Relaxed point defects in SePSClZn4 (I-4)

Each is one defect in a periodic cell, named by the atoms that it adds and removes. Nearby atoms may have rearranged, and its site needn't be the most stable one. Unless it was free, the lattice is the bulk crystal's, which may come from another functional.

Zn in place of one Cl atom (Cl5P6S6Se6Zn25, charge -2, atomic moments summing to 0.5 μB), relaxed in r2SCAN:
48
Lattice="2.8097 -8.4292 -5.4507 2.8097 8.4292 -5.4507 8.4292 -2.8097 5.4507" pbc="T T T"
S 5.532 2.836 -8.135
S 5.517 -2.639 -8.042
Zn 4.432 -4.099 -6.604
Zn 6.772 -1.392 -6.46
Zn 4.495 1.567 -6.485
Se 8.471 -2.887 -5.621
P 5.526 -5.677 -5.401
Se 14.019 -2.823 -5.402
Se 2.803 2.869 -5.352
P 5.518 5.579 -5.368
P 5.724 0.187 -5.169
Zn 7.185 -4.492 -4.396
Zn 9.744 -1.296 -4.324
Zn 12.61 -4.403 -4.182
Zn 4.113 -6.848 -4.082
Zn 4.135 -1.093 -4.127
Zn 7.234 1.538 -3.827
Zn 4.175 4.442 -3.845
S 8.488 -5.638 -2.811
S 8.509 -0.123 -2.751
Zn 5.361 2.695 -2.763
Cl 11.208 2.757 -2.761
Cl 5.59 -8.378 -2.712
Cl 5.501 -2.762 -2.708
Cl 11.256 -2.822 -2.724
S 2.601 -0.055 -2.724
Zn 7.555 3.496 -2.093
Zn 3.881 1.438 -1.451
Zn 7.26 -7.011 -1.378
Zn 9.678 -4.236 -1.369
Zn 9.655 -9.933 -1.297
Zn 7.133 -1.347 -1.306
Zn 3.968 -4.237 -1.22
Zn 1.547 -1.406 -1.212
Zn 9.592 1.211 -1.197
Se 5.693 -5.621 -0.157
P 8.432 -8.462 -0.061
P 8.445 -2.791 -0.128
P 8.426 2.8 -0.062
Se 11.206 -5.562 0.038
Se 5.515 -0.028 -0.046
Zn 7.027 -4.021 1.109
Zn 6.952 1.545 1.12
Zn 9.817 -7.203 1.249
Zn 4.331 -1.728 1.202
Zn 9.836 -1.585 1.2
S 5.728 -2.885 2.657
Cl 8.394 -0.025 2.688

Zn in place of one S atom (Cl6P6S5Se6Zn25, charge +2), relaxed in r2SCAN:
48
Lattice="2.8097 -8.4292 -5.4507 2.8097 8.4292 -5.4507 8.4292 -2.8097 5.4507" pbc="T T T"
S 5.618 -2.918 -8.154
Cl 8.451 -0.031 -8.119
Zn 4.516 1.48 -6.828
Zn 4.345 -4.241 -6.708
Zn 6.758 -1.58 -6.644
Se 2.824 -2.753 -5.465
P 5.642 0.02 -5.5
Se 2.876 2.776 -5.528
P 5.555 -5.613 -5.356
Se 8.412 -2.869 -5.431
P 11.269 -0.084 -5.389
Se 8.48 2.767 -5.414
P 5.593 5.593 -5.434
Zn 4.363 -7.138 -4.214
Zn 12.681 -4.557 -4.152
Zn 9.714 -1.28 -4.151
Zn 4.11 -1.071 -4.232
Zn 7.027 1.219 -4.159
Zn 4.195 4.306 -4.163
Zn 7.094 -4.468 -4.143
Zn 13.066 -0.753 -3.746
Cl 11.153 -2.928 -2.772
S 8.431 -5.673 -2.684
Cl 5.639 -2.792 -2.726
S 8.407 -0.009 -2.74
S 2.795 0.058 -2.717
Cl 5.615 2.791 -2.715
S 8.401 5.641 -2.7
Zn 9.72 -9.864 -1.352
Zn 7.224 -7.013 -1.267
Zn 9.628 -4.216 -1.307
Zn 1.683 -1.358 -1.297
Zn 7.214 -1.315 -1.242
Zn 9.588 1.244 -1.198
Zn 3.983 1.396 -1.216
Zn 7.236 4.25 -1.234
Zn 4.442 -3.919 -1.026
P 8.412 -2.798 -0.009
Se 5.581 0.011 0.002
P 8.415 2.754 -0.008
Se 11.206 5.533 0.015
Zn 9.486 -6.706 1.021
Zn 9.922 -1.602 1.186
Zn 6.958 -3.954 1.285
Zn 4.254 -1.593 1.261
Zn 6.944 1.59 1.256
Cl 8.426 -5.56 2.743
Cl 8.419 -0.021 2.757

Zn in place of one S atom (Cl6P6S5Se6Zn25, charge +4), relaxed in r2SCAN:
48
Lattice="2.8097 -8.4292 -5.4507 2.8097 8.4292 -5.4507 8.4292 -2.8097 5.4507" pbc="T T T"
Se 5.618 -0.04 -10.854
S 5.691 -2.958 -8.098
Cl 8.491 -0.061 -8.117
Zn 4.366 -4.241 -6.663
Zn 6.759 -1.567 -6.647
Zn 4.043 1.184 -6.291
P 5.655 -5.573 -5.367
Se 2.886 -2.751 -5.405
Se 8.431 -2.817 -5.42
P 5.708 0.018 -5.443
Se 8.499 2.789 -5.383
P 5.606 5.606 -5.418
Zn 4.608 -7.253 -4.389
Zn 12.204 -1.776 -4.389
Zn 12.928 -4.768 -4.252
Zn 9.453 -0.992 -4.313
Zn 7.143 -4.422 -4.106
Zn 4.236 -1.13 -4.125
Zn 6.975 1.35 -4.112
Zn 4.296 4.308 -4.085
S 8.452 -5.685 -2.674
Cl 5.672 -2.787 -2.706
S 2.844 0.08 -2.712
S 8.353 0.112 -2.708
Cl 5.672 2.846 -2.688
Cl 11.222 -2.72 -2.596
Zn 9.692 -9.683 -1.566
Zn 1.809 -1.514 -1.491
Zn 7.079 -6.97 -1.383
Zn 7.229 -1.315 -1.266
Zn 9.557 1.344 -1.21
Zn 4.059 1.425 -1.222
Zn 7.279 4.36 -1.237
Zn 9.54 -4.365 -1.141
Zn 4.474 -3.9 -0.977
P 8.436 -8.419 0.014
P 8.447 -2.762 -0.013
Se 5.632 0.029 -0.009
P 8.418 2.857 0.012
Se 11.203 0.1 0.063
Zn 9.555 -6.732 1.046
Zn 4.309 -1.577 1.208
Zn 6.963 1.627 1.231
Zn 7.01 -3.936 1.267
Zn 9.887 -1.586 1.268
Cl 8.473 -5.541 2.746
S 5.633 -2.757 2.712
Cl 8.466 0.03 2.748

Zn in place of one S atom (Cl6P6S5Se6Zn25, charge -2), loosely relaxed in r2SCAN:
48
Lattice="2.8097 -8.4292 -5.4507 2.8097 8.4292 -5.4507 8.4292 -2.8097 5.4507" pbc="T T T"
Zn 5.465 2.068 -8.265
S 5.669 -2.574 -8.184
Cl 8.588 -0.131 -8.117
Zn 4.598 -4.015 -6.769
Zn 6.927 -1.247 -6.692
Zn 4.556 1.695 -6.184
P 5.738 -5.624 -5.661
Se 8.288 2.794 -5.58
P 5.575 5.544 -5.46
Se 8.451 -2.76 -5.428
P 5.667 -0.045 -5.217
Se 2.664 2.828 -5.158
Zn 4.014 -6.663 -4.625
Zn 7.064 -4.413 -4.212
Zn 12.651 -4.327 -4.243
Zn 9.917 -1.202 -4.164
Zn 7.262 1.171 -4.165
Zn 4.236 -1.382 -4.119
Zn 4.098 4.498 -4.121
Cl 11.132 -2.89 -2.766
S 8.353 5.585 -2.785
S 8.364 -5.687 -2.725
Cl 5.751 -2.876 -2.75
S 2.805 -0.139 -2.732
S 8.535 -0.056 -2.652
Cl 5.687 2.841 -2.729
Cl 10.96 2.807 -2.705
Zn 2.631 -4.169 -1.864
Zn 9.605 -4.253 -1.37
Zn 4.095 1.273 -1.387
Zn 9.513 -9.869 -1.344
Zn 1.522 -1.467 -1.293
Zn 7.24 -1.453 -1.306
Zn 9.648 1.375 -1.201
Zn 7.189 4.273 -1.247
Zn 7.299 -6.916 -0.993
Se 11.327 -5.546 -0.207
Se 5.63 -0.063 -0.056
P 8.38 -2.92 0.017
P 8.376 2.803 0.035
P 8.637 -8.383 0.136
Zn 10.426 -7.284 1.236
Zn 6.842 -4.148 1.19
Zn 4.218 -1.622 1.207
Zn 9.797 -1.739 1.334
Zn 6.934 1.559 1.276
Cl 8.285 -0.05 2.685
Se 8.347 -2.873 5.2

Zn in place of one S atom (Cl6P6S5Se6Zn25, charge -4), relaxed in r2SCAN:
48
Lattice="2.8097 -8.4292 -5.4507 2.8097 8.4292 -5.4507 8.4292 -2.8097 5.4507" pbc="T T T"
Zn 5.073 1.617 -8.664
S 5.619 -2.613 -8.213
Cl 8.514 -0.201 -8.213
Zn 6.877 -1.261 -6.751
Zn 4.527 -4.009 -6.714
Zn 4.773 1.781 -6.307
P 5.689 -5.57 -5.569
Se 8.479 -2.746 -5.54
Se 8.321 2.823 -5.447
P 5.674 -0.05 -5.242
Se 2.719 2.808 -5.184
Zn 7.12 -4.327 -4.291
Zn 12.67 -4.271 -4.301
Zn 4.074 4.643 -4.307
Zn 4.144 -1.292 -4.181
Zn 9.893 -1.179 -4.241
Zn 7.252 1.15 -4.126
Zn 4.436 -5.896 -3.608
S 8.327 -5.648 -2.769
Cl 10.94 -2.967 -2.844
Cl 5.868 -2.788 -2.754
S 8.383 5.586 -2.778
S 2.829 -0.067 -2.698
Cl 5.738 2.744 -2.677
Cl 11.024 2.796 -2.671
S 8.562 -0.074 -2.638
Zn 2.949 -4.723 -1.973
Zn 9.537 -9.912 -1.293
Zn 9.564 -4.286 -1.334
Zn 7.246 -1.445 -1.266
Zn 4.068 1.339 -1.302
Zn 7.228 4.225 -1.296
Zn 7.056 -6.971 -1.228
Zn 1.56 -1.44 -1.203
Zn 9.702 1.344 -1.187
P 2.878 -3.002 -0.212
P 8.463 -8.328 -0.068
Se 11.224 -5.586 -0.116
Se 5.624 -0.047 -0.022
P 8.41 2.79 0.026
P 8.401 -2.9 0.064
Zn 4.166 -1.718 1.159
Zn 6.927 -4.178 1.273
Zn 9.833 -1.691 1.344
Zn 6.938 1.585 1.278
Zn 10.107 -7.38 1.368
Cl 8.323 0.011 2.71
Se 8.425 -2.778 5.298

Zn in place of one S atom (Cl6P6S5Se6Zn25, charge +1, atomic moments summing to 0.5 μB), loosely relaxed in r2SCAN:
48
Lattice="2.8097 -8.4292 -5.4507 2.8097 8.4292 -5.4507 8.4292 -2.8097 5.4507" pbc="T T T"
Zn 5.041 2.358 -8.613
S 5.643 -2.785 -8.191
Zn 4.436 -4.162 -6.761
Zn 6.843 -1.416 -6.736
Zn 4.2 1.461 -6.566
P 5.71 -5.602 -5.56
Se 2.84 -2.781 -5.502
Se 8.403 -2.801 -5.453
P 5.609 0.026 -5.484
P 5.605 5.537 -5.48
P 11.257 -0.118 -5.411
Se 8.483 2.699 -5.44
Zn 4.149 -6.758 -4.456
Zn 7.116 -4.453 -4.204
Zn 12.707 -4.475 -4.224
Zn 4.141 -1.153 -4.233
Zn 7.016 1.207 -4.152
Zn 4.177 4.359 -4.15
Zn 9.762 -1.277 -4.127
Cl 5.661 2.804 -2.756
Cl 5.666 -8.476 -2.736
S 8.397 -5.677 -2.704
Cl 5.649 -2.857 -2.733
Cl 11.109 -2.926 -2.742
S 2.81 -0.018 -2.734
S 8.403 -0.023 -2.722
S 8.403 5.612 -2.735
Zn 9.693 -9.925 -1.3
Zn 7.225 -7.115 -1.307
Zn 9.614 -4.249 -1.31
Zn 1.665 -1.404 -1.304
Zn 4.076 1.313 -1.309
Zn 7.243 -1.356 -1.219
Zn 9.546 1.276 -1.194
Zn 7.21 4.289 -1.247
Zn 4.422 -4.031 -1.055
P 8.405 -2.856 0.018
Se 5.599 -0.043 0.005
P 8.39 2.805 -0.006
Se 11.113 0.011 0.155
Zn 9.589 -6.865 0.999
Zn 6.921 1.603 1.235
Zn 6.946 -4.041 1.278
Zn 4.201 -1.613 1.271
Zn 9.782 -1.631 1.344
Cl 8.444 -5.656 2.7
Cl 8.379 -0.013 2.759
Se 8.45 -2.904 5.379

Zn in place of one S atom (Cl6P6S5Se6Zn25, charge +3, atomic moments summing to 0.5 μB), relaxed in r2SCAN:
48
Lattice="2.8097 -8.4292 -5.4507 2.8097 8.4292 -5.4507 8.4292 -2.8097 5.4507" pbc="T T T"
Se 5.584 -0.04 -10.801
S 5.639 -2.946 -8.146
Cl 8.528 -0.041 -8.08
Zn 4.337 -4.252 -6.71
Zn 6.752 -1.589 -6.654
Zn 4.231 1.333 -6.683
P 5.656 0.033 -5.533
P 5.602 -5.585 -5.37
Se 8.41 -2.861 -5.448
Se 2.846 -2.754 -5.446
P 11.263 -0.073 -5.359
Se 8.485 2.799 -5.396
P 5.593 5.61 -5.413
Zn 4.581 -7.247 -4.311
Zn 12.734 -4.638 -4.166
Zn 9.605 -1.211 -4.193
Zn 4.147 -1.071 -4.22
Zn 6.984 1.29 -4.179
Zn 4.207 4.291 -4.167
Zn 7.112 -4.445 -4.122
Zn 12.857 -1.092 -3.856
Cl 11.151 -2.874 -2.77
S 8.349 0.037 -2.762
S 8.454 -5.672 -2.684
Cl 5.642 -2.773 -2.733
S 2.817 0.085 -2.718
Cl 5.619 2.806 -2.74
Zn 9.715 -9.825 -1.37
Zn 1.739 -1.401 -1.368
Zn 7.213 -6.95 -1.259
Zn 9.607 -4.257 -1.252
Zn 7.216 -1.318 -1.266
Zn 9.536 1.282 -1.243
Zn 4.036 1.418 -1.219
Zn 7.261 4.291 -1.242
Zn 4.464 -3.876 -0.997
Se 11.225 0.016 -0.062
P 8.417 -2.783 -0.018
Se 5.598 0.003 -0.002
P 8.405 2.782 -0.013
Zn 9.533 -6.728 1.06
Zn 9.892 -1.597 1.217
Zn 6.95 1.588 1.242
Zn 6.991 -3.946 1.296
Zn 4.279 -1.589 1.269
Cl 8.453 -5.536 2.755
S 5.626 -2.772 2.752
Cl 8.424 -0.023 2.767

Zn in place of one S atom (Cl6P6S5Se6Zn25, charge -1, atomic moments summing to 0.5 μB), relaxed in r2SCAN:
48
Lattice="2.8097 -8.4292 -5.4507 2.8097 8.4292 -5.4507 8.4292 -2.8097 5.4507" pbc="T T T"
Zn 4.948 2.32 -8.771
Cl 8.396 -0.196 -8.273
S 5.631 -2.827 -8.159
Zn 4.411 -4.192 -6.693
Zn 6.866 -1.423 -6.731
Zn 4.491 1.457 -6.633
P 5.646 5.438 -5.481
P 5.603 -5.657 -5.424
Se 8.447 -2.801 -5.421
P 5.698 0 -5.389
Se 2.772 2.749 -5.356
Zn 7.241 1.207 -4.253
Zn 4.192 -7.005 -4.2
Zn 12.72 -4.504 -4.238
Zn 4.264 -1.215 -4.151
Zn 4.142 4.372 -4.161
Zn 7.033 -4.412 -4.138
Zn 9.882 -1.231 -4.147
Cl 11.094 -2.954 -2.806
Cl 5.723 -2.764 -2.766
S 8.39 -5.698 -2.677
S 2.832 -0.066 -2.705
S 8.478 -0.035 -2.717
Cl 5.638 2.81 -2.697
Cl 11.014 2.887 -2.749
S 8.386 5.659 -2.696
Zn 2.899 -4.161 -1.979
Zn 9.571 -4.172 -1.375
Zn 9.681 -9.861 -1.275
Zn 7.205 -1.39 -1.302
Zn 4.021 1.353 -1.258
Zn 1.648 -1.458 -1.236
Zn 9.629 1.283 -1.207
Zn 7.2 4.254 -1.245
Zn 7.529 -6.825 -0.791
Se 11.316 -5.413 -0.204
Se 5.593 -5.624 -0.137
Se 11.235 5.485 -0.125
P 8.365 -2.836 0.021
Se 5.603 -0.028 -0.017
P 8.391 2.756 -0.001
P 8.765 -8.446 0.3
Zn 6.825 -4.038 1.212
Zn 4.243 -1.658 1.191
Zn 9.879 -1.708 1.271
Zn 6.932 1.578 1.277
Zn 10.09 -6.675 1.397
Cl 8.402 -0.008 2.754

Zn in place of one S atom (Cl6P6S5Se6Zn25, charge -3, atomic moments summing to 0.5 μB), relaxed in r2SCAN:
48
Lattice="2.8097 -8.4292 -5.4507 2.8097 8.4292 -5.4507 8.4292 -2.8097 5.4507" pbc="T T T"
Zn 5.186 1.853 -8.376
S 5.642 -2.544 -8.19
Cl 8.571 -0.131 -8.155
Zn 4.576 -3.982 -6.746
Zn 6.895 -1.21 -6.713
Zn 4.628 1.765 -6.159
P 5.73 -5.584 -5.642
Se 8.442 -2.733 -5.469
Se 8.315 2.797 -5.543
P 5.637 5.511 -5.531
P 5.673 -0.029 -5.195
Se 2.684 2.86 -5.114
Zn 4.069 -6.591 -4.454
Zn 12.663 -4.262 -4.279
Zn 7.067 -4.36 -4.22
Zn 4.196 -1.349 -4.154
Zn 9.936 -1.203 -4.187
Zn 4.106 4.6 -4.163
Zn 7.284 1.162 -4.14
S 8.341 -5.676 -2.752
Cl 11.017 -2.97 -2.819
S 8.367 5.594 -2.784
Cl 5.769 -2.854 -2.741
S 2.824 -0.104 -2.727
Cl 5.717 2.83 -2.705
Cl 10.993 2.794 -2.7
S 8.56 -0.069 -2.64
Zn 2.815 -4.504 -1.794
Zn 9.582 -4.283 -1.359
Zn 4.099 1.323 -1.382
Zn 9.53 -9.875 -1.339
Zn 1.553 -1.498 -1.306
Zn 7.236 -1.452 -1.293
Zn 7.2 4.281 -1.255
Zn 9.673 1.364 -1.191
Zn 7.212 -6.98 -1.101
Se 11.275 -5.575 -0.159
Se 5.631 -0.037 -0.055
P 8.394 -2.91 0.031
P 8.4 2.818 0.022
P 8.599 -8.361 0.075
Zn 6.875 -4.164 1.216
Zn 4.209 -1.637 1.194
Zn 9.81 -1.713 1.34
Zn 6.947 1.587 1.269
Zn 10.331 -7.297 1.369
Cl 8.296 -0.016 2.689
Se 8.407 -2.857 5.166

Zn in place of one Se atom (Cl6P6S6Se5Zn25, charge +4), relaxed in r2SCAN:
48
Lattice="2.8097 -8.4292 -5.4507 2.8097 8.4292 -5.4507 8.4292 -2.8097 5.4507" pbc="T T T"
S 5.529 2.769 -8.184
S 5.695 -2.91 -8.107
Cl 8.445 0.019 -8.111
Zn 6.798 -1.483 -6.682
Zn 4.435 -4.216 -6.643
Zn 4.588 1.57 -6.356
P 5.625 -5.714 -5.472
Se 8.398 -2.869 -5.479
Se 2.869 -2.761 -5.528
Se 2.807 2.803 -5.402
Se 8.431 2.79 -5.408
P 5.549 5.596 -5.379
P 5.729 -0.031 -5.343
Zn 9.45 -1.047 -4.443
Zn 7.066 -4.471 -4.195
Zn 4.167 -1.171 -4.2
Zn 4.209 4.279 -4.096
Zn 7.045 1.277 -4.049
Zn 12.511 -4.886 -3.924
Zn 4.523 -6.623 -3.785
Zn 12.278 -1.195 -3.833
S 8.443 -5.742 -2.786
S 2.785 -0.001 -2.753
Cl 11.522 -2.988 -2.75
Cl 5.599 -2.898 -2.742
S 8.466 0.026 -2.728
Cl 5.641 2.807 -2.686
Zn 9.425 -9.515 -1.772
Zn 1.865 -1.685 -1.611
Zn 7.248 -1.398 -1.361
Zn 7.105 -6.911 -1.336
Zn 9.702 1.306 -1.272
Zn 7.224 4.315 -1.274
Zn 9.493 -4.432 -1.231
Zn 4.032 1.246 -1.236
Zn 4.2 -4.094 -1.131
P 8.447 -2.825 -0.092
Se 5.669 -0.057 -0.077
P 8.462 2.805 -0.132
P 8.461 -8.424 -0.021
Zn 4.332 -1.634 1.127
Zn 7.001 1.574 1.119
Zn 9.865 -6.947 1.177
Zn 6.98 -3.96 1.166
Zn 9.896 -1.676 1.179
Cl 8.502 -5.619 2.679
S 5.624 -2.818 2.671
Cl 8.42 -0.029 2.685

Zn in place of one Se atom (Cl6P6S6Se5Zn25, charge -2), relaxed in r2SCAN:
48
Lattice="2.8097 -8.4292 -5.4507 2.8097 8.4292 -5.4507 8.4292 -2.8097 5.4507" pbc="T T T"
Zn 5.556 0.074 -9.925
S 5.492 -2.794 -8.227
Cl 8.665 -0.074 -7.994
Zn 4.424 -4.157 -6.711
Zn 6.758 -1.544 -6.749
Zn 4.527 1.532 -6.743
P 5.78 -5.502 -5.457
Se 8.465 -2.796 -5.485
P 5.615 -0.025 -5.494
Se 2.813 -2.82 -5.383
Zn 12.344 -4.305 -4.392
Zn 3.958 4.658 -4.414
Zn 4.463 -6.881 -4.257
Zn 7.122 1.193 -4.298
Zn 9.918 -1.228 -4.234
Zn 4.13 -1.147 -4.179
Zn 7.217 -4.382 -4.139
Cl 11.078 2.585 -2.918
Cl 5.636 2.786 -2.867
S 8.418 -0.078 -2.824
S 8.321 5.498 -2.784
S 8.476 -5.663 -2.652
S 2.947 -5.523 -2.685
Cl 5.656 -2.751 -2.722
S 2.868 0.167 -2.742
Cl 10.973 -2.784 -2.55
Zn 9.619 1.34 -1.411
Zn 7.113 4.148 -1.357
Zn 7.23 -1.386 -1.268
Zn 4.141 1.455 -1.293
Zn 7.412 -7.176 -1.176
Zn 9.618 -4.264 -1.156
Zn 3.835 -4.027 -1.189
Zn 1.177 -0.476 -1.116
P 8.738 -8.756 -0.106
Se 5.614 -5.633 -0.138
P 2.548 -2.432 -0.139
Se 11.245 0.032 -0.112
P 8.283 2.655 -0.108
Se 5.594 -0.058 0.004
P 8.392 -2.809 0.088
Zn 9.943 -7.371 1.237
Zn 9.893 -1.518 1.241
Zn 6.914 -4.108 1.25
Zn 4.154 -1.63 1.276
Zn 6.95 1.501 1.302
Cl 8.586 0.143 2.647
Zn 7.17 -2.304 4.325

Zn in place of one Se atom (Cl6P6S6Se5Zn25, charge -4), loosely relaxed in r2SCAN:
48
Lattice="2.8097 -8.4292 -5.4507 2.8097 8.4292 -5.4507 8.4292 -2.8097 5.4507" pbc="T T T"
S 5.593 -2.645 -8.359
Zn 4.465 -4.027 -6.865
Zn 6.909 -1.376 -6.909
Zn 4.408 1.623 -6.69
P 5.606 -5.518 -5.566
P 5.688 0.033 -5.609
Se 8.355 -2.8 -5.468
P 11.126 0.054 -5.354
Zn 3.939 -7.161 -5.34
Se 8.476 2.888 -5.327
Zn 3.951 4.539 -4.503
Zn 4.289 -1.212 -4.34
Zn 7.101 1.211 -4.255
Zn 6.972 -4.373 -4.161
Zn 9.73 -1.251 -4.111
S 2.881 -5.724 -2.825
S 3.239 0.012 -2.761
Cl 11.075 2.421 -2.761
Cl 5.726 2.795 -2.786
Cl 5.734 -8.46 -2.68
S 8.336 -5.546 -2.652
Cl 5.653 -2.836 -2.728
Cl 11.03 -2.752 -2.674
S 8.288 -0.078 -2.685
S 8.337 5.771 -2.551
Zn 4.024 -4.447 -1.3
Zn 4.169 1.562 -1.336
Zn 7.207 4.285 -1.253
Zn 7.14 -6.935 -1.181
Zn 9.58 -4.193 -1.162
Zn 9.567 1.252 -1.21
Zn 7.237 -1.277 -0.995
Zn 9.884 -9.724 -0.764
Zn 2.156 -0.924 -0.78
Se 11.228 -5.605 0.007
P 2.911 -2.933 -0.048
P 8.299 2.751 -0.02
Se 11.14 -0.088 0.065
Se 5.534 0.038 0.122
P 8.44 -2.78 0.187
Zn 10.107 4.018 0.651
Zn 9.885 -7.28 1.34
Zn 4.213 -1.697 1.337
Zn 6.902 1.662 1.359
Zn 7.199 -3.832 1.83
Zn 9.361 -2.451 2.357
Cl 8.43 0.399 2.685
Zn 8.319 -3.214 4.398

Zn in place of one Se atom (Cl6P6S6Se5Zn25, charge +3, atomic moments summing to 0.5 μB), relaxed in r2SCAN:
48
Lattice="2.8097 -8.4292 -5.4507 2.8097 8.4292 -5.4507 8.4292 -2.8097 5.4507" pbc="T T T"
S 5.656 -2.812 -8.112
S 5.563 2.812 -8.115
Zn 4.412 -4.162 -6.668
Zn 6.829 -1.446 -6.64
Zn 4.429 1.502 -6.513
P 5.578 -5.693 -5.483
Se 8.389 -2.868 -5.432
P 11.285 -0.074 -5.354
P 5.65 0.002 -5.382
Se 8.473 2.739 -5.422
Se 2.785 2.833 -5.38
P 5.601 5.583 -5.388
Zn 12.911 -1.654 -4.463
Zn 7.008 -4.465 -4.163
Zn 4.153 -1.197 -4.196
Zn 9.625 -1.227 -4.216
Zn 7.042 1.243 -4.104
Zn 4.17 4.356 -4.109
Zn 4.337 -6.738 -3.941
Zn 12.516 -4.613 -3.924
S 8.429 -5.702 -2.761
Cl 5.642 -8.405 -2.689
Cl 5.599 -2.868 -2.723
Cl 11.361 -2.786 -2.723
S 2.778 0.004 -2.741
S 8.45 0.028 -2.715
Cl 5.631 2.836 -2.695
Zn 9.445 -9.555 -1.693
Zn 1.867 -1.689 -1.591
Zn 7.213 -7.007 -1.298
Zn 7.225 -1.365 -1.322
Zn 4.024 1.304 -1.264
Zn 7.2 4.322 -1.285
Zn 9.527 -4.384 -1.222
Zn 4.137 -4.232 -1.18
Zn 9.661 1.325 -1.235
P 8.43 -2.808 -0.065
Se 5.661 0.014 -0.058
P 8.483 2.883 -0.085
Se 11.24 -5.608 -0.021
Zn 4.32 -1.578 1.144
Zn 6.965 -3.987 1.166
Zn 9.884 -1.649 1.202
Zn 7 1.655 1.153
Zn 9.891 -7.089 1.29
Cl 8.506 -5.618 2.704
S 5.618 -2.802 2.662
Cl 8.387 -0.014 2.697

Zn in place of one Se atom (Cl6P6S6Se5Zn25, charge -1, atomic moments summing to 0.6 μB), relaxed in r2SCAN:
48
Lattice="2.8097 -8.4292 -5.4507 2.8097 8.4292 -5.4507 8.4292 -2.8097 5.4507" pbc="T T T"
Zn 5.598 0.047 -10.226
S 5.543 -2.884 -8.092
Cl 8.596 -0.039 -8.009
Zn 6.785 -1.527 -6.681
Zn 4.516 1.54 -6.655
Zn 4.373 -4.253 -6.636
P 5.663 -5.637 -5.377
Se 2.79 -2.842 -5.399
Se 8.439 -2.835 -5.443
P 5.626 -0.018 -5.447
Zn 4.003 4.637 -4.343
Zn 7.15 -4.446 -4.15
Zn 9.92 -1.27 -4.247
Zn 4.117 -1.178 -4.202
Zn 7.125 1.215 -4.246
Zn 12.526 -4.444 -4.056
Zn 4.309 -6.8 -3.963
Cl 11.133 2.652 -2.921
S 8.29 5.558 -2.851
S 8.496 -0.033 -2.814
S 2.828 0.117 -2.778
Cl 5.647 2.796 -2.776
S 8.481 -5.683 -2.679
Cl 5.625 -2.763 -2.708
S 2.871 -5.487 -2.615
Cl 11.087 -2.865 -2.598
Zn 1.068 -0.761 -1.417
Zn 9.667 1.4 -1.378
Zn 7.253 -1.343 -1.31
Zn 4.054 1.394 -1.273
Zn 7.168 4.215 -1.325
Zn 7.416 -7.177 -1.201
Zn 9.613 -4.276 -1.194
Zn 3.881 -3.981 -1.185
P 8.731 -8.779 -0.123
Se 5.602 -5.631 -0.141
P 2.504 -2.423 -0.143
Se 11.25 0.053 -0.068
P 8.421 2.79 -0.059
P 8.401 -2.792 0.028
Se 5.628 -0.009 -0.034
Zn 9.911 -7.371 1.226
Zn 6.883 -4.052 1.176
Zn 4.134 -1.544 1.203
Zn 9.89 -1.522 1.212
Zn 6.999 1.574 1.232
Cl 8.537 0.1 2.637
Zn 7.246 -2.065 4.024

Zn in place of one Se atom (Cl6P6S6Se5Zn25, charge -3, atomic moments summing to 0.5 μB), relaxed in r2SCAN:
48
Lattice="2.8097 -8.4292 -5.4507 2.8097 8.4292 -5.4507 8.4292 -2.8097 5.4507" pbc="T T T"
S 5.556 -2.664 -8.321
Zn 6.863 -1.434 -6.865
Zn 4.492 -4.081 -6.807
Zn 4.459 1.614 -6.696
P 5.662 -0.001 -5.578
P 5.753 -5.487 -5.503
Se 8.42 -2.769 -5.487
P 11.256 -0.088 -5.518
Se 8.361 2.718 -5.533
Se 2.851 -2.8 -5.402
Zn 4.363 -7.093 -4.599
Zn 3.868 4.651 -4.564
Zn 12.644 -4.176 -4.539
Zn 4.238 -1.164 -4.246
Zn 9.818 -1.226 -4.156
Zn 7.063 1.111 -4.179
Zn 7.095 -4.311 -4.122
Zn 9.793 -6.718 -4.046
S 2.922 -5.741 -2.878
Cl 11.056 2.546 -2.931
S 3.113 0.163 -2.806
Cl 5.732 2.738 -2.824
S 8.208 5.497 -2.809
Cl 5.765 -8.475 -2.722
Cl 5.668 -2.834 -2.691
S 8.384 -0.087 -2.681
S 8.434 -5.469 -2.595
Cl 11.044 -2.778 -2.646
Zn 4.006 -4.322 -1.437
Zn 9.676 1.363 -1.297
Zn 4.194 1.521 -1.324
Zn 7.102 4.164 -1.297
Zn 9.508 -10.196 -1.238
Zn 7.274 -6.976 -1.236
Zn 2.082 -0.933 -1.058
Zn 9.629 -4.147 -1.016
Zn 7.4 -1.211 -0.881
P 2.842 -2.862 -0.154
Se 11.174 -0.041 -0.022
P 8.352 2.77 -0.041
Se 5.61 0.071 0.138
P 8.466 -2.763 0.382
Zn 9.945 -7.347 1.189
Zn 6.823 -4.108 1.196
Zn 4.191 -1.63 1.196
Zn 8.903 -2.418 2.735
Cl 8.476 0.416 2.739
Zn 8.5 -2.87 5.146
